Relaxed structures from a DFT study of V on Si's site at the Si core of the basal 90° Shockley partial in SiC (P63mc)

They can include metastable forms and reference structures, such as a clean host or a free molecule. Learned potentials proposed many of the starting structures, and made any amorphous part.

The defect in the dipole's cell (C448Si447V, charge +1), relaxed in r2SCAN:
896
Lattice="19.5527 -20.1928 -1.5565 17.7566 20.1928 1.5522 0 0 12.3107" pbc="T T T"
Si 8.974 -2.387 -0.185
C 8.889 -5.505 -0.063
C 17.583 -17.963 -0.014
Si 19.376 -17.34 -0.009
C 19.457 -15.448 -0.01
Si 15.944 -14.791 -0.011
Si 21.246 -14.823 -0.011
C 15.971 -12.903 -0.011
C 21.284 -12.92 -0.013
Si 14.206 -12.274 -0.012
Si 19.513 -12.287 -0.012
Si 24.853 -12.311 -0.02
C 14.204 -10.402 -0.013
C 19.52 -10.395 -0.011
C 24.865 -10.397 -0.014
Si 12.428 -9.791 -0.014
Si 17.741 -9.765 -0.011
Si 23.082 -9.758 -0.012
Si 28.433 -9.763 -0.016
C 12.41 -7.918 -0.019
C 17.719 -7.873 -0.01
C 23.073 -7.845 -0.009
C 28.442 -7.828 -0.009
Si 8.882 -7.354 -0.035
Si 14.169 -7.283 -0.012
Si 19.486 -7.242 -0.01
Si 24.853 -7.205 -0.009
Si 30.235 -7.207 -0.016
C 14.128 -5.406 -0.009
C 19.433 -5.351 -0.008
C 24.821 -5.288 -0.003
C 30.26 -5.28 -0.019
Si 10.643 -4.888 -0.019
Si 5.41 -4.813 -0.021
Si 15.871 -4.749 -0.007
Si 21.195 -4.708 -0.01
Si 32.087 -4.688 -0.012
Si 26.606 -4.636 0.02
C 10.652 -3.057 -0.009
C 5.492 -2.927 -0.019
C 15.771 -2.857 0
C 21.079 -2.812 -0.012
C 32.174 -2.78 -0.02
Si 13.986 -2.254 0.003
Si 3.793 -2.238 0.011
Si 19.257 -2.198 -0.006
Si 24.602 -2.115 0.002
Si 30.401 -2.094 -0.045
C 13.783 -0.366 0.027
C 19.053 -0.313 -0.003
C 36.015 -0.302 -0.006
C 26.516 -2.697 0.058
C 4.057 -0.346 0.071
Si 5.934 0.243 0.122
Si 11.989 0.229 0.07
Si 27.17 0.515 0.357
Si 9.405 0.204 1.201
C 8.072 -3.029 1.362
Si 25.076 0.533 1.411
C 8.968 2.096 1.413
C 20.234 -17.979 1.533
C 22.121 -15.465 1.529
C 16.808 -15.431 1.527
Si 23.922 -14.851 1.522
Si 18.588 -14.806 1.527
C 13.325 -12.884 1.528
C 18.624 -12.911 1.527
C 23.954 -12.938 1.521
Si 16.857 -12.28 1.527
Si 22.179 -12.296 1.525
C 11.548 -10.412 1.526
C 16.859 -10.398 1.527
C 22.19 -10.394 1.527
C 27.54 -10.407 1.523
Si 9.772 -9.808 1.523
Si 15.083 -9.776 1.527
Si 20.407 -9.763 1.528
Si 25.76 -9.757 1.525
C 9.764 -7.944 1.511
C 15.061 -7.894 1.525
C 20.389 -7.862 1.529
C 25.761 -7.83 1.529
Si 11.528 -7.326 1.526
Si 16.821 -7.257 1.529
Si 22.163 -7.228 1.529
Si 27.547 -7.195 1.534
C 6.257 -5.457 1.515
C 11.508 -5.465 1.529
C 16.77 -5.372 1.531
C 22.114 -5.332 1.531
C 27.552 -5.257 1.546
Si 8.03 -4.878 1.457
Si 13.24 -4.787 1.529
Si 18.522 -4.727 1.532
Si 23.882 -4.68 1.533
Si 29.386 -4.664 1.535
C 2.891 -2.871 1.541
C 13.166 -2.897 1.541
C 18.408 -2.833 1.534
C 23.763 -2.785 1.535
C 29.508 -2.753 1.534
Si 6.374 -2.359 1.526
Si 11.395 -2.311 1.526
Si 16.605 -2.216 1.541
Si 21.921 -2.175 1.533
Si 33.129 -2.17 1.527
C 21.69 -0.293 1.53
C 33.366 -0.278 1.5
Si 19.887 0.33 1.54
Si 35.171 0.339 1.524
Si 29.967 0.428 1.523
C 14.381 2.178 1.55
C 19.723 2.221 1.542
Si 5.184 2.797 1.544
Si 10.752 2.757 1.515
Si 16.151 2.822 1.545
Si 21.465 2.867 1.54
Si 31.873 2.905 1.543
C 5.25 4.698 1.535
C 10.688 4.661 1.53
C 16.067 4.713 1.542
C 21.395 4.749 1.545
C 31.925 4.784 1.543
Si 7.058 5.308 1.508
Si 12.469 5.316 1.539
Si 17.836 5.356 1.542
Si 28.426 5.457 1.547
C 7.078 7.231 1.527
C 12.444 7.228 1.54
C 17.798 7.251 1.543
C 23.118 7.281 1.547
C 28.426 7.319 1.542
Si 10.655 7.854 1.538
Si 16.012 7.87 1.543
Si 21.341 7.887 1.544
Si 26.65 7.915 1.548
C 10.658 9.775 1.542
C 16.007 9.765 1.544
C 21.329 9.764 1.542
C 26.643 9.774 1.538
Si 14.23 10.402 1.544
Si 19.558 10.396 1.543
Si 24.867 10.382 1.54
C 24.866 12.249 1.535
C 14.252 12.31 1.547
C 19.572 12.286 1.544
Si 16.042 12.929 1.546
Si 21.348 12.898 1.542
C 16.097 14.825 1.549
C 21.39 14.78 1.543
Si 17.895 15.449 1.549
V 27.656 -2.104 1.607
C 11.155 -0.421 1.592
C 1.347 -0.317 1.551
C 16.39 -0.331 1.558
Si 3.156 0.303 1.568
Si 14.567 0.285 1.583
C 3.355 2.194 1.551
C 30.095 2.301 1.557
C 24.913 2.38 1.551
Si 26.663 2.985 1.6
C 26.667 4.837 1.572
Si 23.145 5.404 1.551
C 18.008 17.346 1.555
Si 16.263 17.996 1.552
C 28.202 -0.252 1.74
C 6.746 -0.523 1.758
C 8.278 -0.527 2.471
Si 8.808 -2.358 2.905
Si 8.882 -7.341 3.045
C 8.878 -5.481 3.02
Si 10.617 -4.832 3.049
C 24.406 -0.238 3.004
C 30.827 -0.242 3.018
Si 7.943 2.719 2.971
C 7.955 4.643 3.026
C 17.578 -17.963 3.066
Si 19.372 -17.339 3.07
C 19.454 -15.447 3.067
Si 15.952 -14.781 3.067
Si 21.244 -14.822 3.066
C 15.977 -12.897 3.067
C 21.283 -12.92 3.064
Si 14.208 -12.276 3.068
Si 19.511 -12.287 3.066
Si 24.855 -12.313 3.058
C 14.206 -10.405 3.066
C 19.519 -10.396 3.067
C 24.866 -10.398 3.064
Si 12.431 -9.795 3.064
Si 17.74 -9.767 3.067
Si 23.083 -9.758 3.066
Si 28.433 -9.762 3.064
C 12.417 -7.928 3.059
C 17.718 -7.874 3.068
C 23.074 -7.845 3.068
C 28.441 -7.827 3.074
Si 14.171 -7.284 3.063
Si 19.485 -7.243 3.069
Si 24.855 -7.205 3.069
Si 30.236 -7.208 3.075
C 14.131 -5.407 3.064
C 19.431 -5.353 3.071
C 24.825 -5.289 3.069
C 30.262 -5.282 3.085
Si 5.41 -4.819 3.065
Si 15.871 -4.747 3.07
Si 21.192 -4.71 3.071
Si 32.094 -4.696 3.075
Si 26.613 -4.64 3.085
C 5.497 -2.941 3.073
C 10.575 -2.937 3.056
C 15.768 -2.853 3.078
C 21.073 -2.817 3.072
C 32.194 -2.799 3.082
C 26.531 -2.699 3.115
Si 3.788 -2.248 3.08
Si 13.976 -2.248 3.085
Si 19.254 -2.199 3.074
Si 24.641 -2.116 3.052
Si 30.438 -2.099 3.087
C 13.698 -0.366 3.14
C 3.974 -0.35 3.11
C 19.043 -0.315 3.073
C 36.005 -0.301 3.075
Si 5.768 0.24 3.146
Si 0.51 0.322 3.094
Si 17.242 0.312 3.085
Si 22.543 0.363 3.05
Si 32.58 0.368 3.052
C 6.07 2.131 3.067
C 11.662 2.12 3.086
C 17.069 2.205 3.082
C 22.353 2.247 3.081
C 32.715 2.258 3.077
C 27.529 2.362 3.145
Si 2.491 2.831 3.093
Si 13.452 2.783 3.089
Si 18.822 2.844 3.079
Si 24.068 2.929 3.1
Si 34.493 2.875 3.077
Si 29.281 3.001 3.092
C 13.377 4.682 3.08
C 18.74 4.73 3.08
C 24.031 4.797 3.1
C 29.3 4.848 3.083
Si 9.759 5.279 3.065
Si 15.156 5.336 3.082
Si 20.498 5.374 3.082
Si 25.782 5.442 3.106
Si 31.072 5.438 3.082
C 9.758 7.21 3.075
C 15.122 7.24 3.082
C 20.463 7.262 3.082
C 25.77 7.307 3.09
Si 7.978 7.862 3.069
Si 13.333 7.861 3.081
Si 18.682 7.878 3.082
Si 23.993 7.902 3.085
Si 29.31 7.919 3.082
C 13.332 9.769 3.083
C 18.672 9.765 3.082
C 23.983 9.768 3.079
Si 11.554 10.419 3.081
Si 16.899 10.399 3.082
Si 22.211 10.39 3.081
C 11.569 12.347 3.085
C 16.919 12.298 3.084
C 22.217 12.269 3.08
Si 18.701 12.918 3.084
Si 23.99 12.867 3.073
Si 13.369 12.951 3.084
C 18.755 14.808 3.087
C 13.412 14.855 3.085
Si 20.541 15.427 3.085
Si 15.227 15.467 3.087
C 15.333 17.367 3.089
Si 18.916 17.979 3.095
Si 11.819 0.22 3.187
Si 27.884 0.561 3.47
Si 8.34 0.213 4.293
C 8.058 -3.008 4.496
Si 29.99 0.541 4.483
C 8.796 2.082 4.503
C 20.233 -17.978 4.607
Si 22.041 -17.359 4.611
C 22.121 -15.463 4.603
C 16.806 -15.434 4.606
Si 18.586 -14.808 4.607
Si 23.921 -14.849 4.597
C 13.322 -12.89 4.607
C 18.623 -12.913 4.606
C 23.954 -12.937 4.597
Si 16.857 -12.28 4.607
Si 22.179 -12.296 4.602
C 11.549 -10.412 4.603
C 16.859 -10.398 4.606
C 22.19 -10.394 4.605
C 27.539 -10.408 4.6
Si 9.772 -9.809 4.598
Si 15.083 -9.774 4.605
Si 20.408 -9.762 4.606
Si 25.76 -9.756 4.603
C 9.765 -7.947 4.584
C 15.06 -7.891 4.604
C 20.391 -7.86 4.607
C 25.76 -7.829 4.608
Si 11.527 -7.323 4.589
Si 16.821 -7.256 4.606
Si 22.166 -7.225 4.608
Si 27.543 -7.184 4.615
C 6.257 -5.463 4.597
C 11.506 -5.459 4.582
C 16.769 -5.371 4.609
C 22.121 -5.326 4.609
C 27.534 -5.243 4.628
Si 8.021 -4.869 4.556
Si 13.246 -4.798 4.603
Si 18.521 -4.727 4.61
Si 23.895 -4.672 4.61
Si 29.341 -4.607 4.612
C 2.893 -2.866 4.621
C 13.18 -2.918 4.613
C 18.407 -2.834 4.613
C 23.794 -2.768 4.605
C 29.341 -2.626 4.606
Si 11.414 -2.365 4.626
Si 6.378 -2.299 4.609
Si 16.606 -2.217 4.617
Si 21.933 -2.172 4.606
Si 33.139 -2.172 4.615
C 1.362 -0.317 4.641
C 16.403 -0.331 4.624
C 21.689 -0.293 4.581
C 33.365 -0.28 4.608
Si 14.592 0.287 4.64
Si 19.885 0.329 4.602
Si 35.168 0.34 4.618
Si 25.113 0.389 4.603
C 3.37 2.189 4.635
C 14.397 2.181 4.623
C 19.718 2.22 4.616
C 24.957 2.282 4.632
C 30.14 2.387 4.621
Si 10.683 2.684 4.598
Si 5.204 2.782 4.628
Si 16.159 2.825 4.621
Si 21.459 2.866 4.618
Si 31.897 2.939 4.618
C 10.655 4.62 4.61
C 5.257 4.688 4.615
C 16.071 4.715 4.62
C 21.393 4.75 4.621
C 26.664 4.827 4.647
C 31.94 4.807 4.619
Si 7.065 5.294 4.588
Si 12.452 5.296 4.616
Si 17.839 5.357 4.62
Si 23.139 5.416 4.627
Si 28.426 5.448 4.632
C 7.081 7.223 4.604
C 12.436 7.217 4.618
C 17.799 7.252 4.62
C 23.115 7.288 4.624
C 28.426 7.313 4.623
Si 10.653 7.854 4.614
Si 16.014 7.871 4.62
Si 21.339 7.89 4.622
Si 26.651 7.913 4.626
C 10.658 9.775 4.619
C 16.007 9.766 4.621
C 21.327 9.766 4.62
C 26.643 9.772 4.616
Si 14.231 10.405 4.621
Si 19.557 10.396 4.621
Si 24.868 10.384 4.617
C 14.251 12.313 4.623
C 19.571 12.286 4.622
C 24.867 12.253 4.612
Si 16.043 12.93 4.623
Si 21.347 12.897 4.62
C 16.097 14.826 4.625
C 21.389 14.778 4.621
Si 17.895 15.451 4.626
C 18.007 17.35 4.632
Si 16.26 17.996 4.63
Si 27.388 -2.058 4.689
C 6.595 -0.403 4.688
Si 3.183 0.298 4.667
Si 26.666 2.97 4.677
C 11.024 -0.534 4.836
C 26.895 -0.236 4.804
C 9.482 -0.555 5.513
Si 8.974 -2.387 5.97
C 17.582 -17.964 6.141
Si 19.375 -17.341 6.146
C 19.456 -15.448 6.145
Si 15.941 -14.793 6.144
Si 21.246 -14.823 6.144
C 15.97 -12.905 6.144
C 21.284 -12.921 6.142
Si 14.206 -12.274 6.144
Si 19.513 -12.288 6.143
Si 24.853 -12.311 6.136
C 14.204 -10.402 6.143
C 19.52 -10.396 6.144
C 24.865 -10.397 6.141
Si 12.428 -9.79 6.141
Si 17.741 -9.765 6.144
Si 23.083 -9.757 6.143
Si 28.433 -9.763 6.14
C 12.41 -7.918 6.136
C 17.719 -7.873 6.145
C 23.075 -7.844 6.146
C 28.442 -7.83 6.147
Si 8.882 -7.354 6.12
Si 14.169 -7.283 6.143
Si 19.487 -7.242 6.146
Si 24.855 -7.201 6.148
Si 30.235 -7.207 6.139
C 8.889 -5.505 6.092
C 14.128 -5.406 6.146
C 19.433 -5.351 6.148
C 30.261 -5.287 6.135
Si 10.643 -4.888 6.136
Si 5.41 -4.813 6.134
Si 15.871 -4.748 6.149
Si 21.195 -4.708 6.147
Si 32.085 -4.69 6.145
C 10.652 -3.057 6.146
C 5.492 -2.927 6.136
C 21.079 -2.812 6.146
C 32.167 -2.783 6.14
Si 30.383 -2.109 6.134
C 24.233 -0.262 6.104
C 30.647 -0.218 6.083
Si 22.484 0.352 6.13
Si 32.507 0.375 6.128
C 11.688 2.122 6.141
Si 7.954 2.723 6.09
C 7.959 4.646 6.125
Si 9.76 5.283 6.144
Si 7.978 7.862 6.146
C 24.827 -5.285 6.152
Si 26.615 -4.622 6.189
C 15.771 -2.857 6.156
Si 13.985 -2.254 6.158
Si 3.793 -2.238 6.166
Si 19.257 -2.198 6.151
Si 24.634 -2.116 6.169
C 13.783 -0.366 6.182
C 4.057 -0.346 6.226
C 19.052 -0.313 6.153
C 36.014 -0.303 6.15
Si 11.989 0.229 6.226
Si 0.505 0.324 6.168
Si 17.237 0.312 6.166
C 6.1 2.141 6.183
C 17.066 2.204 6.162
C 22.345 2.245 6.151
C 32.701 2.258 6.155
C 27.515 2.351 6.227
Si 13.464 2.795 6.153
Si 18.822 2.842 6.159
Si 24.062 2.934 6.155
Si 29.268 2.949 6.178
Si 34.486 2.87 6.158
C 13.382 4.689 6.155
C 18.74 4.729 6.159
C 24.028 4.8 6.158
C 29.294 4.818 6.168
Si 15.159 5.339 6.157
Si 20.499 5.373 6.161
Si 25.782 5.441 6.18
Si 31.065 5.426 6.16
C 9.759 7.212 6.152
C 15.123 7.241 6.158
C 20.463 7.261 6.161
C 25.77 7.306 6.166
Si 13.334 7.86 6.156
Si 18.682 7.878 6.16
Si 23.993 7.902 6.162
Si 29.31 7.92 6.159
C 13.334 9.767 6.158
C 18.672 9.765 6.16
C 23.983 9.768 6.157
Si 11.556 10.414 6.159
Si 16.899 10.399 6.16
Si 22.211 10.389 6.158
C 11.574 12.335 6.163
C 16.919 12.298 6.162
C 22.217 12.268 6.158
Si 13.371 12.948 6.164
Si 18.701 12.918 6.162
Si 23.991 12.865 6.153
C 13.419 14.849 6.168
C 18.755 14.809 6.164
Si 20.542 15.429 6.163
Si 15.229 15.466 6.166
C 15.34 17.365 6.17
Si 18.917 17.98 6.175
C 26.563 -2.686 6.251
Si 5.935 0.243 6.278
Si 27.168 0.54 6.536
Si 9.405 0.204 7.356
C 8.072 -3.029 7.518
Si 8.03 -4.878 7.612
Si 25.073 0.534 7.561
C 8.968 2.096 7.568
C 20.234 -17.979 7.688
C 22.121 -15.465 7.684
C 16.808 -15.432 7.682
Si 23.922 -14.851 7.677
Si 18.587 -14.807 7.682
C 13.326 -12.883 7.683
C 18.624 -12.912 7.682
C 23.954 -12.938 7.676
Si 16.857 -12.28 7.682
Si 22.179 -12.296 7.681
C 11.548 -10.412 7.681
C 16.859 -10.398 7.682
C 22.19 -10.394 7.682
C 27.54 -10.407 7.678
Si 9.772 -9.808 7.679
Si 15.083 -9.776 7.682
Si 20.407 -9.762 7.683
Si 25.76 -9.756 7.68
C 9.764 -7.945 7.666
C 15.061 -7.894 7.681
C 20.39 -7.862 7.685
C 25.761 -7.831 7.685
Si 11.528 -7.325 7.681
Si 16.821 -7.257 7.684
Si 22.164 -7.227 7.685
Si 27.548 -7.191 7.69
C 6.257 -5.457 7.671
C 11.508 -5.465 7.684
C 16.769 -5.372 7.687
C 22.116 -5.331 7.687
C 27.556 -5.268 7.702
Si 13.239 -4.787 7.684
Si 18.522 -4.727 7.687
Si 23.887 -4.678 7.689
Si 29.385 -4.658 7.689
C 2.891 -2.872 7.697
C 13.166 -2.897 7.696
C 18.407 -2.833 7.689
C 23.771 -2.783 7.691
C 29.456 -2.759 7.69
Si 6.374 -2.359 7.681
Si 11.394 -2.311 7.681
Si 16.605 -2.216 7.696
Si 21.931 -2.175 7.688
Si 33.124 -2.173 7.683
C 11.155 -0.421 7.747
C 1.347 -0.317 7.706
C 16.39 -0.331 7.714
C 21.69 -0.293 7.685
C 33.364 -0.28 7.657
Si 3.156 0.303 7.723
Si 14.567 0.285 7.738
Si 19.888 0.329 7.695
Si 35.168 0.338 7.68
Si 29.931 0.398 7.681
C 3.356 2.194 7.706
C 14.381 2.178 7.705
C 19.723 2.22 7.697
C 30.085 2.288 7.713
C 24.911 2.384 7.707
Si 5.184 2.797 7.699
Si 10.752 2.757 7.67
Si 16.151 2.822 7.701
Si 21.466 2.866 7.695
Si 31.862 2.897 7.699
C 5.25 4.698 7.691
C 10.688 4.661 7.686
C 16.067 4.713 7.697
C 21.396 4.749 7.7
C 26.666 4.844 7.729
C 31.922 4.78 7.698
Si 7.058 5.308 7.664
Si 12.469 5.316 7.694
Si 17.836 5.356 7.698
Si 23.145 5.404 7.706
Si 28.426 5.459 7.703
C 7.078 7.231 7.682
C 12.444 7.228 7.696
C 17.798 7.251 7.698
C 23.119 7.281 7.702
C 28.426 7.321 7.698
Si 10.655 7.854 7.693
Si 16.013 7.87 7.698
Si 21.341 7.887 7.699
Si 26.651 7.914 7.703
C 10.658 9.774 7.697
C 16.007 9.765 7.699
C 21.329 9.764 7.698
C 26.643 9.774 7.693
Si 14.23 10.402 7.699
Si 19.558 10.396 7.699
Si 24.867 10.382 7.695
C 24.866 12.249 7.69
C 14.252 12.31 7.702
C 19.572 12.286 7.7
Si 16.042 12.929 7.702
Si 21.348 12.898 7.697
C 16.097 14.824 7.705
C 21.39 14.78 7.698
Si 17.895 15.449 7.705
C 18.008 17.346 7.711
Si 16.263 17.995 7.709
Si 27.665 -2.094 7.764
Si 26.661 2.993 7.757
C 6.746 -0.523 7.913
C 28.16 -0.241 7.892
C 8.278 -0.527 8.627
Si 8.808 -2.358 9.061
Si 7.943 2.719 9.127
C 17.578 -17.963 9.22
Si 19.372 -17.339 9.224
C 19.454 -15.447 9.222
Si 15.953 -14.779 9.222
Si 21.244 -14.822 9.221
C 15.977 -12.897 9.222
C 21.283 -12.92 9.22
Si 14.209 -12.276 9.223
Si 19.512 -12.287 9.221
Si 24.855 -12.313 9.213
C 14.206 -10.405 9.222
C 19.519 -10.396 9.222
C 24.867 -10.398 9.219
Si 12.431 -9.795 9.219
Si 17.74 -9.767 9.222
Si 23.083 -9.758 9.221
Si 28.433 -9.762 9.22
C 12.417 -7.928 9.215
C 17.718 -7.874 9.223
C 23.075 -7.845 9.223
C 28.442 -7.829 9.229
Si 8.882 -7.341 9.2
Si 14.171 -7.284 9.218
Si 19.486 -7.243 9.223
Si 24.856 -7.202 9.223
Si 30.235 -7.207 9.231
C 8.878 -5.481 9.175
C 14.131 -5.407 9.219
C 19.431 -5.353 9.226
C 24.829 -5.289 9.224
C 30.262 -5.287 9.241
Si 5.41 -4.819 9.22
Si 10.617 -4.832 9.204
Si 15.871 -4.747 9.226
Si 21.193 -4.71 9.224
Si 32.091 -4.697 9.23
Si 26.618 -4.625 9.228
C 5.497 -2.941 9.228
C 10.575 -2.937 9.211
C 15.767 -2.853 9.233
C 21.073 -2.817 9.224
C 32.186 -2.801 9.234
C 26.57 -2.691 9.23
Si 3.788 -2.248 9.236
Si 13.976 -2.248 9.24
Si 19.255 -2.199 9.229
Si 24.675 -2.121 9.197
Si 30.42 -2.11 9.222
C 19.044 -0.315 9.228
C 36.004 -0.301 9.23
C 24.406 -0.24 9.155
C 30.823 -0.247 9.171
Si 0.509 0.322 9.249
Si 17.243 0.312 9.241
Si 22.547 0.361 9.204
Si 32.569 0.364 9.207
C 6.07 2.131 9.222
C 11.662 2.12 9.241
C 17.069 2.205 9.237
C 22.353 2.246 9.237
C 32.713 2.256 9.231
Si 2.491 2.831 9.248
Si 13.452 2.783 9.245
Si 18.822 2.844 9.234
Si 34.49 2.873 9.231
Si 29.279 3.002 9.247
C 7.955 4.643 9.181
C 13.377 4.682 9.236
C 18.74 4.73 9.236
C 29.301 4.851 9.238
Si 9.759 5.279 9.22
Si 15.156 5.336 9.237
Si 20.499 5.374 9.237
Si 31.072 5.438 9.237
C 9.758 7.21 9.23
C 15.122 7.24 9.237
C 20.463 7.262 9.238
C 25.77 7.307 9.247
Si 7.978 7.862 9.225
Si 13.333 7.861 9.237
Si 18.683 7.878 9.237
Si 23.993 7.903 9.241
Si 29.31 7.919 9.237
C 13.332 9.769 9.238
C 18.672 9.765 9.237
C 23.983 9.768 9.235
Si 11.554 10.419 9.237
Si 16.899 10.399 9.238
Si 22.211 10.39 9.236
C 11.568 12.345 9.241
C 16.919 12.298 9.24
C 22.217 12.269 9.235
Si 18.701 12.917 9.239
Si 23.99 12.867 9.229
Si 13.368 12.951 9.24
C 18.755 14.807 9.242
C 13.413 14.852 9.241
Si 20.541 15.427 9.24
Si 15.226 15.467 9.243
C 15.332 17.366 9.244
C 13.698 -0.366 9.295
C 3.974 -0.35 9.265
Si 5.768 0.24 9.301
Si 11.819 0.22 9.342
C 27.529 2.375 9.302
Si 24.068 2.93 9.256
C 24.031 4.799 9.256
Si 25.782 5.443 9.263
Si 18.916 17.979 9.25
Si 27.878 0.567 9.594
Si 8.34 0.213 10.448
Si 29.974 0.546 10.625
C 9.765 -7.947 10.739
Si 11.527 -7.323 10.744
C 11.506 -5.459 10.737
Si 8.021 -4.869 10.711
C 8.058 -3.008 10.651
C 23.794 -2.769 10.747
C 21.692 -0.293 10.736
Si 25.111 0.388 10.749
C 8.796 2.082 10.658
Si 7.065 5.294 10.743
C 20.233 -17.977 10.762
Si 22.041 -17.359 10.766
C 22.121 -15.463 10.759
C 16.807 -15.433 10.761
Si 18.587 -14.808 10.762
Si 23.921 -14.849 10.752
C 13.322 -12.89 10.762
C 18.624 -12.912 10.761
C 23.954 -12.937 10.752
Si 16.858 -12.279 10.762
Si 22.179 -12.296 10.757
C 11.549 -10.412 10.758
C 16.859 -10.397 10.762
C 22.19 -10.394 10.76
C 27.539 -10.408 10.755
Si 9.772 -9.809 10.754
Si 15.083 -9.774 10.76
Si 20.408 -9.762 10.761
Si 25.76 -9.756 10.758
C 15.06 -7.891 10.759
C 20.391 -7.86 10.762
C 25.759 -7.829 10.763
Si 16.821 -7.256 10.761
Si 22.166 -7.225 10.762
Si 27.543 -7.184 10.767
C 6.257 -5.463 10.752
C 16.769 -5.371 10.764
C 22.121 -5.326 10.763
C 27.533 -5.243 10.779
Si 13.246 -4.798 10.758
Si 18.521 -4.727 10.765
Si 23.894 -4.672 10.759
Si 29.34 -4.606 10.764
C 2.893 -2.866 10.776
C 13.18 -2.918 10.768
C 18.407 -2.834 10.768
C 29.338 -2.626 10.763
Si 11.414 -2.365 10.781
Si 6.378 -2.299 10.764
Si 16.606 -2.217 10.772
Si 21.934 -2.173 10.755
Si 33.139 -2.172 10.759
Si 27.381 -2.062 10.817
C 6.595 -0.403 10.843
C 1.362 -0.317 10.796
C 16.403 -0.331 10.779
C 33.366 -0.28 10.761
Si 3.183 0.298 10.822
Si 14.592 0.287 10.795
Si 19.886 0.329 10.758
Si 35.167 0.34 10.772
C 3.37 2.189 10.79
C 14.397 2.181 10.778
C 19.719 2.22 10.772
C 24.959 2.282 10.788
C 30.145 2.392 10.775
Si 10.683 2.684 10.754
Si 5.204 2.782 10.783
Si 16.159 2.825 10.776
Si 21.459 2.866 10.772
Si 31.897 2.94 10.771
Si 26.67 2.967 10.829
C 10.655 4.62 10.765
C 5.257 4.688 10.771
C 16.071 4.715 10.775
C 21.393 4.75 10.776
C 26.665 4.826 10.807
C 31.942 4.809 10.774
Si 12.452 5.296 10.771
Si 17.839 5.357 10.775
Si 23.139 5.416 10.782
Si 28.427 5.448 10.786
C 7.081 7.223 10.76
C 12.436 7.217 10.773
C 17.799 7.252 10.776
C 23.115 7.288 10.78
C 28.426 7.314 10.778
Si 10.653 7.854 10.77
Si 16.014 7.871 10.775
Si 21.339 7.89 10.777
Si 26.651 7.913 10.782
C 10.658 9.775 10.774
C 16.007 9.766 10.776
C 21.327 9.766 10.775
C 26.643 9.772 10.771
Si 14.23 10.404 10.776
Si 19.557 10.396 10.776
Si 24.868 10.384 10.772
C 14.251 12.313 10.779
C 19.571 12.286 10.777
C 24.867 12.253 10.767
Si 16.042 12.93 10.779
Si 21.347 12.897 10.775
C 16.097 14.825 10.781
C 21.389 14.778 10.777
Si 17.895 15.451 10.782
C 18.007 17.349 10.787
Si 16.26 17.995 10.784
C 26.889 -0.237 10.943
C 11.024 -0.534 10.991
C 9.482 -0.555 11.668
C 30.649 -0.208 12.235
Si 7.954 2.723 12.246
C 24.237 -0.261 12.261
Si 0.505 0.324 12.322
Si 17.237 0.312 12.321
Si 22.484 0.354 12.286
Si 32.513 0.379 12.279
C 6.1 2.141 12.339
C 11.688 2.122 12.297
C 17.066 2.204 12.318
C 22.345 2.245 12.308
C 32.704 2.26 12.31
Si 13.464 2.795 12.308
Si 18.822 2.842 12.314
Si 24.063 2.934 12.309
Si 34.489 2.872 12.313
Si 29.276 2.951 12.327
C 7.959 4.646 12.281
C 13.381 4.689 12.311
C 18.74 4.729 12.315
C 24.028 4.799 12.315
C 29.294 4.818 12.324
Si 9.76 5.283 12.3
Si 15.159 5.339 12.312
Si 20.499 5.373 12.316
Si 25.782 5.44 12.336
Si 31.066 5.427 12.314
C 9.759 7.212 12.307
C 15.123 7.241 12.313
C 20.463 7.261 12.316
C 25.77 7.305 12.323
Si 7.978 7.862 12.302
Si 13.334 7.86 12.311
Si 18.682 7.878 12.315
Si 23.993 7.902 12.318
Si 29.31 7.92 12.315
C 13.334 9.767 12.313
C 18.672 9.765 12.315
C 23.984 9.768 12.312
Si 11.556 10.414 12.314
Si 16.899 10.399 12.316
Si 22.211 10.389 12.314
C 11.574 12.336 12.319
C 16.919 12.298 12.317
C 22.217 12.268 12.313
Si 13.371 12.948 12.32
Si 18.701 12.918 12.317
Si 23.991 12.865 12.308
C 13.418 14.85 12.323
C 18.755 14.809 12.319
Si 20.542 15.429 12.318
Si 15.229 15.466 12.321
C 15.34 17.365 12.324
Si 18.917 17.98 12.33
C 27.524 2.337 12.386
